Relaxed structures: La0.5Y0.5Al0.25Sc0.75O3/Ba0.5Sr0.5TiO3 on Sr0.5Pb0.5TiO3(001)

Each layer is strained to the substrate's lattice, and an alloy is one ordered cell. In a superlattice, the layers' middles were held while the interfaces relaxed.

Bulk La0.5Y0.5Al0.25Sc0.75O3, strained in its (001) plane, started from a⁻a⁻c⁺ tilts (La0.5Y0.5Al0.25Sc0.75O3), relaxed in r2SCAN:
{"group": "P-1", "cell": {"a": 5.544, "b": 5.544, "c": 7.939, "alpha": 90.47, "beta": 90.52, "gamma": 90.0}, "sites": [["Al", "1a", 0, 0, 0], ["La", "2i", 0.4908, 0.9601, 0.2459], ["O", "2i", 0.0853, 0.9553, 0.7629], ["O", "2i", 0.1922, 0.7123, 0.0519], ["O", "2i", 0.1923, 0.6919, 0.4325], ["O", "2i", 0.2743, 0.2032, 0.0454], ["O", "2i", 0.3036, 0.1951, 0.4509], ["O", "2i", 0.3849, 0.4834, 0.7514], ["Sc", "1b", 0, 0, 0.5], ["Sc", "1e", 0.5, 0.5, 0], ["Sc", "1h", 0.5, 0.5, 0.5], ["Y", "2i", 0.012, 0.4494, 0.2374]]}

Bulk La0.5Y0.5Al0.25Sc0.75O3, strained in its (001) plane, started from a⁻a⁻c⁻ tilts (La0.5Y0.5Al0.25Sc0.75O3), relaxed in r2SCAN:
{"group": "P-1", "cell": {"a": 5.544, "b": 5.544, "c": 7.968, "alpha": 90.15, "beta": 90.35, "gamma": 90.0}, "sites": [["Al", "1a", 0, 0, 0], ["La", "2i", 0.0021, 0.5002, 0.7472], ["O", "2i", 0.0728, 0.9513, 0.2392], ["O", "2i", 0.1782, 0.3212, 0.4989], ["O", "2i", 0.2127, 0.7344, 0.9487], ["O", "2i", 0.2813, 0.1969, 0.998], ["O", "2i", 0.3145, 0.8142, 0.5767], ["O", "2i", 0.4494, 0.5829, 0.2493], ["Sc", "1b", 0, 0, 0.5], ["Sc", "1e", 0.5, 0.5, 0], ["Sc", "1h", 0.5, 0.5, 0.5], ["Y", "2i", 0.4892, 0.9903, 0.2221]]}

A superlattice of the two layers (3 Al, 5 Ba, 7 La, 72 O, 10 Sc, 6 Sr, 11 Ti and 6 Y atoms), relaxed in r2SCAN:
120
Lattice="5.544 0 0 0 5.544 0 0.2327 -0.2101 47.6309" pbc="T T T"
O 3.987 1.114 0.065
O 4.518 3.922 0.194
O 0.12 0.07 1.979
Ba 2.782 5.511 2.037
Sr 5.553 2.729 2.108
O 2.614 2.757 2.069
O 4.162 4.151 3.938
O 4.169 1.417 3.961
Ti 2.779 2.736 3.982
O 1.327 4.134 4.037
Ti 0.032 5.514 4
O 1.357 1.394 4.062
Ba 2.777 -0.008 5.974
O 5.517 -0.002 5.966
O 2.791 2.778 5.979
Sr 5.546 2.762 5.989
Ti 5.544 0 7.939
O 1.365 1.407 7.937
O 4.179 1.407 7.94
Ti 2.772 2.772 7.939
O 1.365 4.137 7.937
O 4.179 4.137 7.94
Ba 2.772 0 9.923
O 5.546 0 9.923
O 2.77 2.772 9.923
Sr 5.544 2.773 9.923
Ti 5.544 0 11.908
O 1.365 1.407 11.909
O 4.179 1.407 11.906
Ti 2.772 2.772 11.908
O 1.365 4.137 11.91
O 4.179 4.137 11.907
Ba 2.772 0 13.893
O 5.542 0 13.893
O 2.774 2.772 13.893
Sr 5.544 2.771 13.893
Ti 5.571 0.01 15.901
O 1.347 1.402 15.854
O 4.161 1.41 15.913
Ti 2.78 2.781 15.873
O 1.344 4.127 15.852
O 4.154 4.13 15.913
Sr 5.542 2.788 17.829
Ba 2.772 0.011 17.861
O 5.615 -0.012 17.864
O 2.658 2.764 17.876
O 4.215 4.107 19.74
O 4.184 1.357 19.759
Ti 5.507 0.051 19.92
Ti 2.802 2.836 19.861
O 1.403 1.357 20.039
O 1.455 4.179 20.041
O 3.051 2.712 21.748
O 5.247 -0.064 21.825
La 2.748 0.1 21.851
Sr 5.577 2.85 21.855
O 1.234 1.441 23.494
O 1.595 4.41 23.497
Al 5.636 -0.039 23.837
Sc 2.772 2.727 23.809
O 4.123 1.132 24.069
O 4.504 3.966 24.152
O 0.495 0.204 25.718
Y 5.525 2.47 25.674
La 2.873 5.311 25.719
O 2.181 2.837 25.78
O 4.527 3.794 27.211
O 3.907 1.039 27.374
Sc 5.597 -0.046 27.779
Sc 2.831 2.731 27.776
O 1.739 4.411 28.172
O 1.127 1.659 28.319
La 2.789 0.16 29.794
O 3.486 2.617 29.774
Y 5.688 2.988 29.869
O 5.14 5.23 29.869
O 1.151 1.517 31.342
O 1.607 4.34 31.394
Al 5.634 -0.081 31.754
Sc 2.862 2.691 31.754
O 4.116 1.043 32.115
O 4.572 3.865 32.166
O 0.58 0.152 33.637
Y 5.584 2.395 33.639
O 2.241 2.767 33.728
La 2.93 5.226 33.706
O 4.598 3.727 35.187
O 3.983 0.972 35.333
Sc 5.669 -0.113 35.723
Sc 2.897 2.659 35.723
O 1.812 4.346 36.113
O 1.196 1.59 36.26
La 2.864 0.092 37.74
O 3.553 2.551 37.719
Y 0.211 2.922 37.808
O 5.215 5.166 37.81
O 1.224 1.455 39.266
O 1.675 4.275 39.323
Al 5.704 -0.14 39.673
Sc 2.931 2.629 39.678
O 4.191 0.987 40.035
O 4.639 3.807 40.085
O 0.652 0.095 41.539
Y 5.652 2.339 41.542
O 2.308 2.694 41.641
La 3.005 5.165 41.621
O 4.675 3.669 43.08
O 4.062 0.918 43.248
Sc 5.756 -0.179 43.59
Sc 2.964 2.606 43.625
O 1.918 4.32 43.957
O 1.27 1.536 44.195
La 2.939 0.047 45.62
O 3.597 2.531 45.606
O 5.337 5.094 45.649
Y 0.255 2.838 45.747
O 1.358 1.375 47.245
O 1.779 4.19 47.259
Ti 5.712 -0.185 47.621
Sc 3.047 2.619 47.617
